Relaxed surfaces of Pd6CuZn2 (P42/mnm)

Miller indices refer to the conventional cell with roughly a = 8.0 Å, c = 4.1 Å. A slab's termination, or an adsorbate's site, needn't be the most stable one. Unless it was free, the lattice is the bulk crystal's, which may come from another functional.

A (301) slab with O2H added as an adsorbate (Cu8HO2Pd48Zn16), relaxed in r2SCAN with the first 36 atoms held:
75
Lattice="7.9145 0 0 0 14.5365 0 0 0 21.3434" pbc="T T F"
Zn 5.456 2.129 6.02
Pd 6.828 4.492 5.954
Pd 5.359 6.925 6.005
Zn 6.416 9.397 6.02
Pd 5.043 11.76 5.954
Pd 6.513 14.193 6.005
Pd 0.134 1.994 6.134
Pd 4.111 4.395 6.14
Cu 0.049 6.77 6.059
Pd 3.823 9.263 6.134
Pd 7.761 11.663 6.14
Cu 3.908 14.039 6.059
Pd 2.869 1.849 6.263
Zn 1.525 4.29 6.306
Pd 2.592 6.739 6.269
Pd 1.088 9.118 6.263
Zn 2.432 11.558 6.306
Pd 1.365 14.007 6.269
Pd 4.979 0.658 8.071
Zn 5.487 5.47 8.127
Pd 6.893 7.926 8.071
Zn 6.385 12.738 8.127
Pd 6.554 3.041 8.229
Pd 5.317 10.31 8.229
Cu 3.966 2.97 8.258
Pd 0.184 5.406 8.251
Cu 7.905 10.238 8.258
Pd 3.773 12.674 8.251
Zn 2.406 0.433 8.439
Pd 7.706 0.485 8.425
Zn 1.551 7.701 8.439
Pd 4.165 7.754 8.425
Pd 1.397 2.85 8.489
Pd 2.902 5.251 8.536
Pd 2.56 10.118 8.489
Pd 1.055 12.519 8.536
Pd 5.016 4.076 10.304
Pd 6.859 11.353 10.296
Pd 3.75 1.576 10.419
Zn 6.362 1.621 10.401
Pd 6.509 6.476 10.372
Pd 0.218 8.837 10.403
Zn 5.51 8.889 10.392
Pd 5.352 13.738 10.357
Pd 7.729 3.914 10.591
Pd 1.372 6.283 10.616
Cu 3.952 6.357 10.588
Pd 4.143 11.157 10.637
Cu 0.01 13.627 10.582
Pd 2.602 13.557 10.612
Zn 2.425 3.848 10.711
Zn 1.528 11.136 10.702
Pd 1.023 1.398 10.773
Pd 2.934 8.657 10.812
Zn 6.401 5.023 12.547
Pd 6.571 9.879 12.538
Pd 6.82 0.205 12.581
Pd 5.332 2.576 12.576
Pd 5.136 7.439 12.575
Zn 5.467 12.312 12.552
Pd 4.09 0.067 12.712
Pd 3.81 4.893 12.688
Pd 7.831 7.331 12.702
Pd 0.135 12.22 12.708
Pd 2.559 2.393 12.844
Cu 7.869 2.542 12.79
Pd 1.373 9.718 12.798
Zn 1.492 14.477 12.835
Pd 1.089 4.809 12.886
Zn 2.45 7.145 12.871
Cu 4.019 9.87 12.891
Pd 2.84 12.136 12.89
O 4.421 8.575 14.306
O 3.17 7.895 14.783
H 3.556 7.208 15.347

A (301) slab with O2H added as an adsorbate (Cu8HO2Pd48Zn16), relaxed in r2SCAN with the first 36 atoms held:
75
Lattice="7.9145 0 0 0 14.5365 0 0 0 21.3434" pbc="T T F"
Zn 5.456 2.129 6.02
Pd 6.828 4.492 5.954
Pd 5.359 6.925 6.005
Zn 6.416 9.397 6.02
Pd 5.043 11.76 5.954
Pd 6.513 14.193 6.005
Pd 0.134 1.994 6.134
Pd 4.111 4.395 6.14
Cu 0.049 6.77 6.059
Pd 3.823 9.263 6.134
Pd 7.761 11.663 6.14
Cu 3.908 14.039 6.059
Pd 2.869 1.849 6.263
Zn 1.525 4.29 6.306
Pd 2.592 6.739 6.269
Pd 1.088 9.118 6.263
Zn 2.432 11.558 6.306
Pd 1.365 14.007 6.269
Pd 4.979 0.658 8.071
Zn 5.487 5.47 8.127
Pd 6.893 7.926 8.071
Zn 6.385 12.738 8.127
Pd 6.554 3.041 8.229
Pd 5.317 10.31 8.229
Cu 3.966 2.97 8.258
Pd 0.184 5.406 8.251
Cu 7.905 10.238 8.258
Pd 3.773 12.674 8.251
Zn 2.406 0.433 8.439
Pd 7.706 0.485 8.425
Zn 1.551 7.701 8.439
Pd 4.165 7.754 8.425
Pd 1.397 2.85 8.489
Pd 2.902 5.251 8.536
Pd 2.56 10.118 8.489
Pd 1.055 12.519 8.536
Pd 5.003 4.062 10.345
Pd 6.534 6.459 10.341
Pd 6.859 11.341 10.305
Pd 3.748 1.565 10.416
Zn 6.362 1.616 10.408
Pd 0.211 8.838 10.417
Zn 5.512 8.895 10.389
Pd 5.354 13.736 10.355
Pd 7.744 3.916 10.595
Pd 1.385 6.293 10.647
Cu 3.96 6.353 10.574
Pd 4.14 11.183 10.595
Cu 0.008 13.617 10.584
Pd 2.596 13.551 10.613
Zn 2.429 3.851 10.716
Zn 1.529 11.125 10.707
Pd 1.022 1.389 10.758
Pd 2.927 8.655 10.792
Zn 6.37 5.03 12.521
Pd 5.087 7.499 12.531
Zn 5.466 12.293 12.548
Pd 6.805 0.167 12.59
Pd 5.325 2.546 12.58
Pd 6.535 9.865 12.578
Pd 4.081 0.048 12.711
Pd 3.829 4.918 12.708
Pd 7.79 7.346 12.685
Pd 0.141 12.195 12.708
Pd 2.554 2.369 12.828
Cu 7.86 2.471 12.79
Pd 1.378 9.703 12.836
Cu 3.991 9.828 12.795
Zn 1.481 14.463 12.827
Pd 0.984 4.752 12.883
Zn 2.478 7.327 12.939
Pd 2.854 12.105 12.891
O 3.022 6.067 14.419
O 1.785 5.387 14.894
H 2.178 4.639 15.369

A (301) slab with O2H added as an adsorbate (Cu8HO2Pd48Zn16), relaxed in r2SCAN with the first 36 atoms held:
75
Lattice="7.9145 0 0 0 14.5365 0 0 0 21.3434" pbc="T T F"
Zn 5.456 2.129 6.02
Pd 6.828 4.492 5.954
Pd 5.359 6.925 6.005
Zn 6.416 9.397 6.02
Pd 5.043 11.76 5.954
Pd 6.513 14.193 6.005
Pd 0.134 1.994 6.134
Pd 4.111 4.395 6.14
Cu 0.049 6.77 6.059
Pd 3.823 9.263 6.134
Pd 7.761 11.663 6.14
Cu 3.908 14.039 6.059
Pd 2.869 1.849 6.263
Zn 1.525 4.29 6.306
Pd 2.592 6.739 6.269
Pd 1.088 9.118 6.263
Zn 2.432 11.558 6.306
Pd 1.365 14.007 6.269
Pd 4.979 0.658 8.071
Zn 5.487 5.47 8.127
Pd 6.893 7.926 8.071
Zn 6.385 12.738 8.127
Pd 6.554 3.041 8.229
Pd 5.317 10.31 8.229
Cu 3.966 2.97 8.258
Pd 0.184 5.406 8.251
Cu 7.905 10.238 8.258
Pd 3.773 12.674 8.251
Zn 2.406 0.433 8.439
Pd 7.706 0.485 8.425
Zn 1.551 7.701 8.439
Pd 4.165 7.754 8.425
Pd 1.397 2.85 8.489
Pd 2.902 5.251 8.536
Pd 2.56 10.118 8.489
Pd 1.055 12.519 8.536
Pd 5.003 4.078 10.3
Pd 6.515 6.479 10.347
Pd 6.87 11.343 10.307
Pd 5.367 13.737 10.348
Pd 3.737 1.575 10.433
Zn 6.359 1.615 10.389
Pd 0.217 8.833 10.419
Zn 5.514 8.898 10.4
Pd 7.713 3.896 10.641
Cu 3.944 6.361 10.58
Pd 4.151 11.188 10.594
Cu 0.025 13.624 10.58
Pd 2.609 13.557 10.611
Zn 2.417 3.841 10.72
Pd 1.352 6.251 10.652
Zn 1.539 11.125 10.715
Pd 1.011 1.414 10.8
Pd 2.936 8.667 10.778
Pd 5.402 2.605 12.543
Zn 6.355 5.096 12.516
Zn 5.489 12.302 12.544
Pd 6.854 0.193 12.569
Pd 5.034 7.495 12.579
Pd 6.543 9.866 12.577
Pd 4.137 0.044 12.707
Pd 3.803 4.944 12.689
Pd 7.769 7.372 12.708
Pd 0.16 12.195 12.706
Pd 2.676 2.373 12.843
Zn 2.454 7.212 12.839
Pd 1.401 9.682 12.842
Cu 4 9.83 12.792
Zn 1.531 14.455 12.815
Cu 0.035 2.479 12.947
Pd 1.059 4.903 12.937
Pd 2.876 12.106 12.889
O 0.591 3.501 14.51
O 1.842 2.869 15.005
H 2.287 3.639 15.389
